Relaxed structures from a DFT study of interstitial H in amorphous Ga2O3

They can include metastable forms and reference structures, such as a clean host or a free molecule. Learned potentials proposed many of the starting structures, and made any amorphous part.

A periodic cell (Ga72HO108, charge +1), relaxed in r2SCAN:
181
Lattice="12.8044 0 0 0 12.8044 0 0 0 12.8044" pbc="T T T"
Ga 0.499 2.958 0.028
O 0.127 11.778 0.044
O 8.536 9.328 0.095
Ga 7.967 1.891 0.231
O 10.245 12.171 0.231
O 6.216 1.282 0.286
Ga 2.924 7.622 0.291
O 11.539 2.175 0.387
O 5.32 11.075 0.458
Ga 1.851 12.635 0.49
O 11.812 8.733 0.654
Ga 11.704 0.317 0.779
O 3.691 2.514 0.846
O 4.367 6.37 0.814
Ga 8.745 11.121 0.798
Ga 7.26 5.017 1.141
Ga 12.582 7.117 1.115
Ga 9.97 8.609 1.079
O 4.001 8.911 1.122
O 2.425 10.982 1.271
O 1.543 7.352 1.445
Ga 5.335 2.275 1.632
O 0.982 3.374 1.758
O 6.855 6.669 1.845
O 8.485 1.69 1.994
O 5.9 4.037 2.023
Ga 5.126 7.635 1.999
O 1.991 0.721 2.114
O 7.446 11.75 2.064
O 9.763 10.203 2.16
Ga 5.916 10.74 2.181
O 8.869 4.668 2.273
O 11.766 5.831 2.292
O 12.126 0.277 2.582
Ga 2.453 2.472 2.561
O 6.35 9.016 2.635
O 9.498 7.628 2.703
Ga 0.361 4.694 2.815
Ga 2.95 10.595 2.934
Ga 10.069 5.908 3.031
Ga 7.689 7.794 3
O 5.716 1.214 3.087
Ga 9.012 3.053 3.137
Ga 7.577 0.468 3.216
Ga 4.712 4.876 3.241
Ga 1.616 7.719 3.332
O 4.593 11.38 3.32
O 12.73 8.376 3.383
O 3.465 3.64 3.451
O 1.586 5.883 3.546
O 4.643 6.73 3.633
Ga 0.942 0.281 3.684
O 2.994 8.892 3.712
O 9.369 12.607 3.788
Ga 10.951 0.709 3.945
Ga 9.583 10.759 3.868
O 10.514 2.506 4.099
O 1.765 11.445 4.106
O 1.901 1.696 4.431
O 0.22 3.834 4.396
O 7.817 2.383 4.467
Ga 4.971 12.792 4.534
O 10.028 5.179 4.705
O 5.798 4.439 4.792
O 7.463 7.22 4.753
O 6.796 12.483 4.768
Ga 12.2 9.218 4.855
O 10.989 10.621 5.042
O 12.335 0.295 5.106
O 8.242 10.138 5.051
Ga 3.925 8.009 5.159
Ga 6.082 2.703 5.325
Ga 1.25 5.599 5.339
Ga 11.508 3.799 5.442
O 5.531 9.226 5.53
O 4.754 1.505 5.634
Ga 6.289 5.985 5.595
O 2.098 7.258 5.69
Ga 7.284 8.743 5.823
Ga 2.12 10.896 5.838
O 10.884 8.284 5.928
Ga 1.584 2.677 5.952
O 12.346 5.577 6.046
O 0.738 9.583 6.041
Ga 8.748 2.109 6.09
Ga 7.747 11.697 6.135
O 3.93 11.916 6.096
Ga 9.158 5.145 6.329
O 2.207 4.441 6.377
O 4.853 6.807 6.369
O 8.943 0.359 6.49
O 3.204 9.456 6.529
O 9.914 3.437 6.577
O 12.63 2.791 6.69
Ga 12.342 12.416 6.79
O 7.155 2.694 6.922
O 7.509 5.593 6.926
Ga 11.561 6.924 6.931
Ga 10.455 9.829 6.911
Ga 4.872 10.276 6.932
O 1.334 12.035 7.107
Ga 3.946 0.678 7.259
Ga 1.655 8.372 7.271
O 6.315 11.387 7.348
O 2.548 1.91 7.423
O 7.779 8.288 7.54
O 8.947 10.873 7.506
O 10.133 6.015 7.642
O 11.736 10.927 7.668
O 11.215 0.666 7.878
Ga 2.576 5.226 8.021
O 0.011 7.65 8.03
Ga 4.672 7.329 8.129
Ga 9.547 12.623 8.248
Ga 11.951 2.302 8.315
O 2.865 7.017 8.312
O 5.384 0.934 8.432
O 3.939 4.035 8.492
O 5.073 9.058 8.505
Ga 6.844 2.038 8.613
Ga 7.661 6.666 8.639
O 10.384 9.114 8.751
Ga 1.75 11.327 8.813
O 1.826 9.475 8.925
O 3.237 12.391 8.926
O 7.963 0.561 9.042
Ga 8.498 9.441 8.957
Ga 2.375 2.75 9.11
O 5.814 6.249 9.133
Ga 6.501 12.132 9.093
Ga 10.251 5 9.221
O 10.754 3.257 9.303
O 1.494 4.49 9.341
O 0.642 1.922 9.436
O 8.449 5.209 9.511
Ga 11.48 10.665 9.515
Ga 5.268 4.479 9.612
Ga 12.223 7.829 9.791
O 7.096 10.442 9.798
O 6.684 3.329 9.914
O 9.941 11.661 9.877
O 0.333 11.764 9.911
O 8.235 7.887 10.015
O 11.18 6.321 10.151
Ga 5.614 9.405 10.31
Ga 3.812 0.303 10.526
H 0.079 3.145 10.471
O 0.992 7.16 10.535
Ga 2.429 8.541 10.469
O 3.416 2.15 10.572
Ga 0.236 0.596 10.723
O 5.543 12.506 10.675
O 11.265 0.944 10.85
O 12.051 9.431 10.781
O 3.933 9.861 10.874
Ga 0.961 5.367 11.025
Ga 7.905 4.412 11.12
O 12.474 3.667 11.209
O 3.436 7.182 11.342
Ga 9.612 12.754 11.347
Ga 10.704 2.666 11.428
O 4.725 4.676 11.365
O 9.019 1.72 11.577
O 9.827 4.35 11.573
O 6.067 8.182 11.626
Ga 10.73 5.913 11.926
Ga 5.171 6.484 11.902
Ga 7.937 7.783 11.857
Ga 3.53 3.409 12.043
O 3.086 12.239 11.967
O 7.118 5.947 12.057
O 7.973 12.059 12.14
O 1.127 1.294 12.213
O 1.911 4.244 12.175
O 1.803 9.255 12.152
Ga 0.094 9.939 12.413
Ga 6.206 12.38 12.367
O 12.459 5.882 12.539
O 9.588 7.054 12.745
Ga 3.597 10.431 12.652
O 7.528 3.627 12.76

A periodic cell (Ga72HO108, charge +1), relaxed in HSE06:
181
Lattice="12.8044 0 0 0 12.8044 0 0 0 12.8044" pbc="T T T"
Ga 0.505 2.938 0.028
O 8.543 9.317 0.09
O 0.128 11.76 0.068
Ga 7.969 1.903 0.244
O 10.247 12.162 0.235
O 6.229 1.281 0.293
Ga 2.929 7.633 0.292
O 11.549 2.159 0.389
O 5.332 11.085 0.462
Ga 1.85 12.625 0.492
O 11.81 8.721 0.646
Ga 11.705 0.304 0.786
O 3.7 2.512 0.838
O 4.367 6.38 0.809
Ga 8.748 11.107 0.796
Ga 12.588 7.109 1.091
Ga 9.968 8.598 1.073
O 4.009 8.911 1.12
Ga 7.26 5.007 1.151
O 2.447 10.986 1.28
O 1.542 7.349 1.437
Ga 5.332 2.268 1.637
O 0.983 3.385 1.752
O 6.847 6.653 1.851
O 8.477 1.692 2.006
O 5.903 4.026 2.028
Ga 5.123 7.629 2.002
O 1.976 0.726 2.11
O 7.454 11.735 2.066
O 9.751 10.185 2.163
Ga 5.92 10.733 2.181
O 8.872 4.656 2.284
O 11.772 5.835 2.277
O 12.121 0.278 2.589
Ga 2.44 2.473 2.559
O 6.355 9.006 2.62
O 9.486 7.606 2.682
Ga 0.363 4.702 2.812
Ga 2.958 10.6 2.945
Ga 10.077 5.899 3.02
Ga 7.684 7.78 2.994
O 5.72 1.19 3.075
Ga 7.576 0.454 3.208
Ga 9.007 3.046 3.152
Ga 4.718 4.869 3.246
Ga 1.609 7.726 3.319
O 4.604 11.373 3.326
O 3.476 3.628 3.428
O 12.736 8.392 3.394
O 1.574 5.895 3.55
O 4.636 6.721 3.625
Ga 0.937 0.281 3.686
O 2.988 8.89 3.708
O 9.371 12.603 3.788
Ga 9.577 10.757 3.866
Ga 10.949 0.707 3.952
O 10.508 2.499 4.104
O 1.783 11.458 4.116
O 1.872 1.714 4.422
O 0.205 3.859 4.393
O 7.81 2.405 4.484
Ga 4.986 12.791 4.534
O 10.042 5.193 4.701
O 7.452 7.229 4.747
O 5.789 4.444 4.805
O 6.805 12.489 4.768
Ga 12.201 9.221 4.868
O 10.976 10.606 5.041
O 12.33 0.275 5.107
O 8.237 10.145 5.055
Ga 3.914 8.011 5.159
Ga 6.083 2.714 5.347
Ga 1.244 5.609 5.341
Ga 11.506 3.809 5.444
O 5.523 9.228 5.532
O 4.764 1.503 5.631
Ga 6.29 5.991 5.595
O 2.1 7.261 5.698
Ga 7.275 8.751 5.815
Ga 2.119 10.9 5.847
O 10.897 8.291 5.947
Ga 1.58 2.682 5.954
O 0.744 9.584 6.046
Ga 8.739 2.123 6.099
O 12.351 5.584 6.062
Ga 7.748 11.707 6.139
O 3.933 11.922 6.104
Ga 9.171 5.162 6.321
O 2.195 4.444 6.376
O 4.859 6.819 6.36
O 8.933 0.377 6.5
O 3.204 9.462 6.527
O 9.909 3.451 6.563
O 12.627 2.792 6.683
Ga 12.342 12.417 6.799
O 7.15 2.698 6.937
O 7.523 5.606 6.911
Ga 11.569 6.931 6.945
Ga 10.445 9.839 6.91
Ga 4.872 10.277 6.931
O 1.329 12.026 7.118
Ga 3.949 0.68 7.258
Ga 1.661 8.374 7.275
O 6.313 11.389 7.347
O 2.553 1.914 7.419
O 7.765 8.292 7.53
O 8.942 10.891 7.499
O 10.14 6.017 7.64
O 11.727 10.932 7.668
O 11.214 0.671 7.875
Ga 2.576 5.217 8.021
O 0.013 7.663 8.041
Ga 4.67 7.331 8.119
Ga 9.545 12.63 8.25
Ga 11.951 2.306 8.309
O 2.869 7.004 8.299
O 5.383 0.932 8.43
O 3.936 4.035 8.499
O 5.061 9.057 8.506
Ga 6.837 2.038 8.623
Ga 7.658 6.667 8.632
O 10.354 9.14 8.744
Ga 1.745 11.325 8.823
Ga 8.478 9.442 8.942
O 1.843 9.474 8.934
O 3.223 12.399 8.939
O 7.955 0.564 9.041
Ga 2.375 2.744 9.11
O 5.813 6.245 9.108
Ga 6.499 12.134 9.091
Ga 10.251 5.002 9.215
O 10.766 3.27 9.291
O 1.499 4.48 9.341
O 0.638 1.921 9.428
O 8.455 5.22 9.512
Ga 11.46 10.653 9.509
Ga 5.266 4.488 9.61
Ga 12.259 7.81 9.808
O 7.082 10.441 9.787
O 6.686 3.345 9.906
O 9.947 11.679 9.877
O 0.325 11.761 9.915
O 8.221 7.891 10.002
O 11.184 6.323 10.144
Ga 5.61 9.399 10.307
Ga 3.81 0.299 10.533
H 0.075 3.136 10.473
O 1.016 7.14 10.541
Ga 2.439 8.553 10.484
O 3.412 2.145 10.572
Ga 0.226 0.598 10.71
O 5.547 12.518 10.677
O 12.06 9.422 10.766
O 11.262 0.949 10.854
O 3.941 9.864 10.891
Ga 0.967 5.347 11.024
Ga 7.905 4.423 11.118
O 12.476 3.651 11.212
O 3.446 7.199 11.348
Ga 10.706 2.66 11.443
O 4.717 4.683 11.358
Ga 9.614 12.751 11.358
O 9.028 1.712 11.604
O 9.831 4.344 11.563
O 6.073 8.174 11.611
Ga 7.94 7.78 11.843
Ga 10.729 5.909 11.911
Ga 5.172 6.487 11.906
Ga 3.535 3.406 12.039
O 3.094 12.24 11.979
O 7.116 5.947 12.055
O 7.979 12.046 12.143
O 1.117 1.274 12.208
O 1.91 4.222 12.168
O 1.796 9.252 12.157
Ga 0.089 9.933 12.409
Ga 6.217 12.384 12.365
O 12.456 5.88 12.52
O 9.592 7.053 12.723
Ga 3.616 10.44 12.664
O 7.541 3.636 12.76

A periodic cell (Ga72HO108, charge -1), relaxed in r2SCAN:
181
Lattice="12.8044 0 0 0 12.8044 0 0 0 12.8044" pbc="T T T"
O 8.517 9.364 0.083
O 0.125 11.77 0.059
O 10.253 12.136 0.193
Ga 8.027 1.906 0.26
Ga 2.904 7.635 0.289
O 6.257 1.304 0.377
O 11.536 2.097 0.41
O 5.334 11.119 0.486
Ga 1.831 12.639 0.484
O 11.794 8.839 0.724
Ga 11.684 0.285 0.806
O 3.707 2.483 0.835
O 4.35 6.389 0.827
Ga 8.732 11.167 0.801
Ga 7.294 5.063 1.113
Ga 9.946 8.647 1.062
O 4.015 8.934 1.086
Ga 12.589 7.235 1.215
O 2.418 10.976 1.265
O 1.564 7.452 1.502
Ga 5.358 2.377 1.644
O 0.972 3.358 1.742
O 6.877 6.742 1.798
O 5.854 4.162 1.913
O 8.584 1.704 2.003
Ga 5.142 7.686 1.961
O 1.98 0.707 2.118
O 7.457 11.85 2.101
O 9.701 10.23 2.177
Ga 5.955 10.807 2.204
O 8.87 4.694 2.287
O 11.77 5.857 2.301
Ga 2.44 2.467 2.546
O 12.114 0.196 2.613
O 6.353 9.07 2.647
O 9.5 7.667 2.697
Ga 0.359 4.702 2.77
Ga 2.946 10.616 2.928
Ga 10.07 5.944 3.018
Ga 7.69 7.832 3.001
O 5.832 1.508 3.223
Ga 9.101 3.072 3.161
Ga 4.679 4.947 3.165
Ga 7.643 0.57 3.303
O 4.583 11.453 3.289
O 3.542 3.595 3.39
Ga 1.659 7.703 3.421
O 12.74 8.323 3.404
O 1.639 5.848 3.488
O 4.614 6.788 3.584
Ga 0.931 0.275 3.694
O 3.014 8.939 3.723
Ga 9.569 10.782 3.889
O 9.39 12.631 3.86
Ga 10.968 0.747 3.973
O 10.701 2.578 3.964
O 1.802 11.467 4.136
O 1.852 1.731 4.405
O 0.259 3.915 4.398
O 7.974 2.339 4.48
O 5.817 4.44 4.637
O 10.073 5.265 4.695
O 7.438 7.216 4.733
Ga 4.933 12.656 4.669
O 6.77 12.469 4.767
Ga 12.178 9.19 4.856
Ga 5.984 2.597 5.003
O 10.983 10.596 5.042
O 12.341 0.279 5.133
Ga 3.964 8.003 5.133
O 8.22 10.141 5.053
Ga 1.247 5.534 5.288
Ga 11.539 3.767 5.429
O 5.523 9.225 5.535
O 4.618 1.428 5.564
Ga 6.311 5.898 5.574
O 2.085 7.245 5.585
Ga 7.276 8.728 5.82
O 10.883 8.268 5.944
Ga 2.118 10.867 5.863
Ga 1.627 2.645 5.983
O 0.741 9.553 6.02
O 12.385 5.559 6.108
Ga 7.729 11.704 6.166
O 3.938 11.837 6.177
Ga 8.566 2.205 6.342
O 2.243 4.422 6.347
Ga 9.206 5.174 6.306
O 4.883 6.774 6.329
O 9.936 3.465 6.477
O 3.198 9.397 6.534
O 8.831 0.39 6.56
O 6.805 2.721 6.71
O 12.659 2.759 6.685
Ga 12.342 12.429 6.835
O 7.542 5.585 6.898
Ga 10.456 9.82 6.931
Ga 11.574 6.912 6.952
Ga 4.865 10.218 6.988
O 1.336 12.008 7.129
Ga 4.031 0.709 7.293
Ga 1.662 8.342 7.252
O 2.603 1.904 7.432
O 6.31 11.331 7.373
O 7.761 8.28 7.538
O 8.95 10.862 7.504
O 10.133 6.03 7.661
O 11.756 10.906 7.676
O 11.191 0.676 7.876
Ga 2.516 5.178 8.027
O 0.01 7.681 8.034
Ga 4.66 7.257 8.098
H 8.622 2.489 8.209
O 2.841 6.976 8.229
Ga 9.519 12.629 8.28
O 5.506 0.938 8.415
Ga 12.001 2.3 8.353
O 3.887 4.039 8.545
O 5.045 8.987 8.522
Ga 7.05 2.08 8.551
Ga 7.653 6.652 8.628
O 10.359 9.109 8.752
Ga 1.764 11.327 8.844
O 1.851 9.461 8.926
O 3.27 12.383 8.938
Ga 8.48 9.443 8.959
Ga 2.322 2.712 9.134
O 5.806 6.207 9.108
Ga 6.479 12.133 9.123
O 7.975 0.415 9.2
Ga 10.237 5.006 9.248
O 0.702 1.741 9.327
O 10.83 3.299 9.309
O 1.396 4.411 9.279
O 8.427 5.198 9.489
Ga 11.488 10.627 9.524
Ga 5.261 4.428 9.617
Ga 12.283 7.77 9.826
O 7.06 10.411 9.811
O 6.663 3.299 9.947
O 9.976 11.63 9.899
O 8.209 7.88 10.01
O 0.346 11.722 9.959
O 11.174 6.324 10.171
Ga 5.6 9.367 10.323
Ga 3.796 0.307 10.548
O 1.046 7.046 10.477
Ga 2.42 8.51 10.468
O 3.414 2.143 10.576
Ga 0.228 0.605 10.715
O 5.518 12.514 10.712
O 11.263 0.968 10.801
O 12.064 9.38 10.783
O 3.933 9.868 10.883
Ga 0.828 5.226 11.002
Ga 7.885 4.375 11.103
O 3.465 7.204 11.347
Ga 9.61 12.793 11.314
Ga 10.784 2.725 11.384
O 12.377 3.799 11.411
O 4.73 4.667 11.378
O 9.788 4.387 11.546
O 9.062 1.762 11.591
O 6.066 8.168 11.653
Ga 5.165 6.463 11.914
Ga 7.939 7.776 11.856
Ga 3.519 3.405 12.045
O 7.116 5.936 12.05
Ga 10.758 5.898 11.967
O 3.078 12.228 11.98
O 1.78 9.221 12.138
O 1.141 1.29 12.197
O 1.925 4.249 12.166
O 7.967 12.116 12.159
Ga 0.087 9.945 12.407
Ga 6.204 12.438 12.388
O 12.46 6.108 12.573
O 9.582 7.079 12.742
Ga 3.626 10.446 12.657
Ga 0.461 2.955 12.8
O 7.549 3.63 12.78

A periodic cell (Ga72HO108, charge -1), relaxed in HSE06:
181
Lattice="12.8044 0 0 0 12.8044 0 0 0 12.8044" pbc="T T T"
O 8.521 9.357 0.083
O 0.128 11.753 0.083
O 10.257 12.132 0.203
Ga 8.033 1.92 0.269
Ga 2.907 7.65 0.293
O 6.273 1.307 0.384
O 11.546 2.083 0.411
O 5.349 11.132 0.493
Ga 1.832 12.631 0.486
O 11.789 8.823 0.715
Ga 11.691 0.276 0.813
O 3.72 2.485 0.827
O 4.349 6.401 0.823
Ga 8.736 11.159 0.804
Ga 7.294 5.061 1.116
Ga 9.943 8.638 1.06
O 4.023 8.937 1.087
Ga 12.591 7.223 1.19
O 2.443 10.982 1.274
O 1.56 7.443 1.495
Ga 5.36 2.376 1.648
O 0.976 3.371 1.737
O 6.87 6.733 1.801
O 5.859 4.16 1.914
O 8.584 1.708 2.009
Ga 5.14 7.683 1.965
O 1.971 0.713 2.114
O 7.464 11.844 2.106
O 9.69 10.216 2.183
Ga 5.964 10.804 2.208
O 8.875 4.687 2.293
O 11.776 5.861 2.293
Ga 2.432 2.469 2.541
O 12.117 0.199 2.62
O 6.358 9.065 2.637
O 9.488 7.648 2.68
Ga 0.362 4.708 2.771
Ga 2.954 10.619 2.939
Ga 10.078 5.937 3.013
Ga 7.685 7.821 2.996
O 5.845 1.515 3.222
Ga 9.103 3.067 3.168
Ga 4.688 4.94 3.169
Ga 7.645 0.57 3.301
O 4.594 11.446 3.298
O 3.549 3.591 3.367
Ga 1.647 7.71 3.41
O 12.743 8.343 3.415
O 1.625 5.861 3.496
O 4.61 6.781 3.579
Ga 0.933 0.275 3.696
O 3.009 8.935 3.719
Ga 9.562 10.782 3.89
O 9.395 12.63 3.859
Ga 10.972 0.743 3.978
O 10.698 2.57 3.971
O 1.819 11.478 4.147
O 1.832 1.746 4.399
O 0.247 3.932 4.397
O 7.975 2.342 4.483
O 5.813 4.436 4.645
O 10.078 5.272 4.692
O 7.426 7.224 4.729
Ga 4.942 12.638 4.686
O 6.776 12.471 4.768
Ga 12.178 9.191 4.871
Ga 5.988 2.589 4.999
O 10.969 10.582 5.044
O 12.34 0.262 5.135
Ga 3.951 7.999 5.133
O 8.214 10.146 5.059
Ga 1.242 5.545 5.292
Ga 11.535 3.771 5.428
O 5.514 9.222 5.54
O 4.625 1.417 5.559
Ga 6.311 5.899 5.572
O 2.089 7.249 5.592
Ga 7.266 8.732 5.814
Ga 2.114 10.866 5.872
Ga 1.619 2.65 5.982
O 10.893 8.274 5.964
O 0.744 9.553 6.027
O 12.385 5.57 6.11
Ga 7.729 11.71 6.171
O 3.94 11.837 6.189
Ga 8.563 2.207 6.342
O 2.228 4.424 6.348
Ga 9.216 5.181 6.303
O 4.887 6.78 6.321
O 9.928 3.47 6.463
O 3.196 9.402 6.535
O 8.828 0.395 6.562
O 6.803 2.711 6.708
O 12.653 2.762 6.68
Ga 12.341 12.426 6.84
O 7.553 5.595 6.884
Ga 10.448 9.828 6.934
Ga 11.58 6.916 6.964
Ga 4.864 10.214 6.99
O 1.33 11.997 7.139
Ga 4.03 0.712 7.29
Ga 1.666 8.342 7.258
O 2.603 1.907 7.426
O 6.305 11.334 7.371
O 7.748 8.282 7.53
O 8.945 10.873 7.502
O 10.144 6.023 7.659
O 11.747 10.909 7.678
O 11.191 0.677 7.874
Ga 2.518 5.17 8.026
O 0.013 7.687 8.044
Ga 4.656 7.259 8.088
H 8.624 2.491 8.207
O 2.845 6.964 8.218
Ga 11.997 2.3 8.347
Ga 9.514 12.637 8.281
O 5.497 0.937 8.415
Ga 7.041 2.081 8.546
O 3.887 4.038 8.546
O 5.034 8.985 8.523
Ga 7.647 6.654 8.621
O 10.334 9.131 8.752
Ga 8.462 9.444 8.946
O 1.865 9.459 8.937
Ga 1.758 11.324 8.854
O 3.255 12.387 8.952
Ga 2.322 2.705 9.132
O 5.804 6.205 9.086
Ga 6.475 12.138 9.121
O 7.965 0.422 9.186
Ga 10.237 5.005 9.247
O 0.698 1.741 9.318
O 10.839 3.305 9.302
O 1.406 4.402 9.28
O 8.431 5.212 9.488
Ga 11.47 10.621 9.521
Ga 5.259 4.437 9.613
Ga 12.308 7.757 9.839
O 7.045 10.411 9.799
O 6.667 3.317 9.932
O 9.98 11.651 9.899
O 8.194 7.886 9.999
O 0.34 11.721 9.962
O 11.174 6.329 10.161
Ga 5.595 9.364 10.321
O 1.059 7.027 10.484
Ga 2.424 8.521 10.485
Ga 3.797 0.304 10.553
O 3.41 2.139 10.575
Ga 0.224 0.609 10.703
O 5.522 12.525 10.716
O 11.265 0.972 10.807
O 12.072 9.377 10.771
O 3.938 9.87 10.902
Ga 0.831 5.207 11.001
Ga 7.884 4.388 11.098
Ga 9.62 12.79 11.33
Ga 10.788 2.723 11.386
O 12.379 3.789 11.416
O 4.722 4.675 11.368
O 3.469 7.22 11.354
O 9.79 4.386 11.527
O 9.074 1.754 11.612
O 6.069 8.161 11.639
Ga 7.939 7.777 11.845
Ga 10.75 5.902 11.95
Ga 5.162 6.466 11.918
Ga 3.523 3.402 12.039
O 7.112 5.937 12.049
O 3.088 12.233 11.992
O 1.769 9.214 12.146
O 1.131 1.273 12.193
O 1.924 4.228 12.158
O 7.976 12.105 12.162
Ga 0.081 9.939 12.405
Ga 6.218 12.446 12.388
O 12.448 6.099 12.558
O 9.579 7.081 12.722
Ga 3.649 10.46 12.67
Ga 0.462 2.94 12.8
O 7.563 3.64 12.776

A periodic cell (Ga72HO108, charge +1), relaxed in r2SCAN:
181
Lattice="12.8044 0 0 0 12.8044 0 0 0 12.8044" pbc="T T T"
O 0.147 11.808 0.025
O 8.517 9.391 0.053
Ga 8.004 1.895 0.204
O 10.284 12.142 0.172
O 6.226 1.339 0.282
Ga 2.905 7.681 0.337
O 11.55 2.115 0.379
O 5.355 11.094 0.423
Ga 1.86 12.662 0.457
Ga 11.71 0.298 0.789
O 3.69 2.507 0.814
O 4.351 6.406 0.843
O 11.775 8.882 0.756
Ga 8.745 11.175 0.756
Ga 9.923 8.658 1.073
Ga 7.272 5.045 1.151
O 4.023 8.964 1.151
O 2.431 10.999 1.241
Ga 12.561 7.349 1.452
Ga 5.33 2.318 1.633
O 1.577 7.465 1.551
O 0.965 3.369 1.73
O 6.867 6.705 1.845
O 8.521 1.688 1.976
O 5.896 4.08 2.005
Ga 5.137 7.66 2.008
O 7.441 11.793 2.031
O 1.979 0.72 2.089
O 9.695 10.232 2.156
Ga 5.934 10.752 2.15
O 8.858 4.693 2.336
O 11.725 5.852 2.39
Ga 2.44 2.474 2.513
O 12.115 0.233 2.595
O 9.507 7.663 2.746
O 6.356 9.041 2.658
Ga 0.307 4.673 2.778
Ga 2.967 10.577 2.892
Ga 7.695 7.82 3.016
O 5.742 1.26 3.094
Ga 9.033 3.045 3.124
Ga 10.038 5.93 3.123
Ga 7.591 0.485 3.204
Ga 4.7 4.888 3.23
O 4.597 11.399 3.271
O 3.551 3.55 3.404
O 12.747 8.261 3.392
O 1.6 5.804 3.495
Ga 1.703 7.659 3.471
O 4.633 6.74 3.634
Ga 0.943 0.254 3.658
O 3.028 8.92 3.752
O 9.37 12.614 3.8
Ga 9.565 10.766 3.868
Ga 10.958 0.705 3.96
O 10.524 2.506 4.111
O 1.777 11.425 4.078
O 1.867 1.697 4.385
O 7.83 2.372 4.449
O 0.18 3.862 4.402
Ga 4.982 12.776 4.495
O 6.8 12.463 4.74
O 5.788 4.433 4.781
O 10.049 5.204 4.801
O 7.453 7.215 4.759
Ga 12.165 9.164 4.836
O 10.986 10.581 5.018
O 12.347 0.282 5.114
O 8.238 10.128 5.056
Ga 3.979 8.016 5.16
Ga 6.069 2.675 5.254
Ga 1.209 5.516 5.28
Ga 11.497 3.78 5.49
O 4.758 1.464 5.608
Ga 6.305 5.96 5.599
O 2.069 7.219 5.592
O 5.538 9.217 5.552
Ga 7.293 8.733 5.836
Ga 2.118 10.85 5.806
Ga 1.582 2.623 5.928
O 10.877 8.251 5.942
O 0.737 9.527 5.986
Ga 8.727 2.099 6.087
Ga 7.735 11.691 6.129
O 3.936 11.866 6.077
O 2.289 4.385 6.235
O 12.393 5.523 6.178
Ga 9.168 5.114 6.421
O 4.855 6.78 6.372
O 8.921 0.35 6.485
O 3.197 9.408 6.534
O 9.909 3.398 6.613
O 12.658 2.796 6.733
Ga 12.354 12.396 6.794
O 7.124 2.688 6.89
O 7.506 5.59 6.945
Ga 10.452 9.812 6.922
Ga 4.861 10.272 6.943
Ga 11.554 6.902 6.968
O 1.343 11.977 7.093
Ga 3.975 0.627 7.225
Ga 1.644 8.34 7.252
O 2.601 1.878 7.353
O 6.311 11.384 7.351
O 8.943 10.869 7.502
O 7.769 8.285 7.554
O 10.142 6.006 7.718
O 11.746 10.903 7.663
O 11.2 0.656 7.844
Ga 2.691 5.19 7.83
O 12.801 7.673 8.046
Ga 4.664 7.343 8.127
O 2.855 6.966 8.226
Ga 9.539 12.617 8.238
O 5.38 0.927 8.421
Ga 11.964 2.246 8.37
O 3.908 4.015 8.543
O 5.059 9.064 8.518
Ga 6.832 2.046 8.593
H 0.54 4.366 8.709
Ga 7.643 6.666 8.652
O 10.366 9.127 8.762
Ga 1.751 11.3 8.817
O 1.833 9.439 8.931
O 3.244 12.367 8.909
O 7.962 0.576 9.031
Ga 2.391 2.646 9.049
Ga 8.49 9.438 8.969
O 1.439 4.421 9.059
O 5.788 6.248 9.127
Ga 6.513 12.137 9.093
O 0.72 1.801 9.328
O 10.861 3.333 9.33
Ga 10.235 5.045 9.356
O 8.406 5.19 9.498
Ga 11.48 10.667 9.523
Ga 5.268 4.484 9.631
Ga 12.253 7.824 9.828
O 7.094 10.447 9.808
O 6.665 3.314 9.916
O 9.956 11.693 9.876
O 0.337 11.754 9.914
O 8.215 7.883 10.024
O 11.165 6.385 10.252
Ga 5.604 9.42 10.327
Ga 3.823 0.302 10.5
O 3.429 2.152 10.54
O 1.011 7.074 10.51
Ga 2.413 8.535 10.499
Ga 0.267 0.621 10.703
O 5.554 12.519 10.667
O 11.303 1.021 10.763
O 12.055 9.43 10.793
O 3.92 9.877 10.878
Ga 7.89 4.428 11.137
Ga 9.672 0.038 11.32
Ga 10.809 2.772 11.388
O 4.733 4.687 11.378
Ga 0.76 5.454 11.373
O 3.434 7.22 11.387
O 12.392 3.917 11.451
O 9.808 4.444 11.532
O 9.091 1.806 11.561
O 6.053 8.198 11.641
Ga 5.149 6.497 11.929
Ga 7.916 7.8 11.867
Ga 3.526 3.413 12.021
Ga 10.743 5.96 12.049
O 3.111 12.258 11.955
O 7.091 5.958 12.067
O 7.995 12.204 12.146
O 1.174 1.326 12.171
O 1.946 4.29 12.163
O 1.773 9.237 12.163
Ga 0.077 9.962 12.429
Ga 6.211 12.441 12.365
Ga 3.625 10.466 12.645
O 12.423 6.213 12.739
Ga 0.476 2.962 12.786
O 7.576 3.649 12.788
O 9.53 7.093 12.797
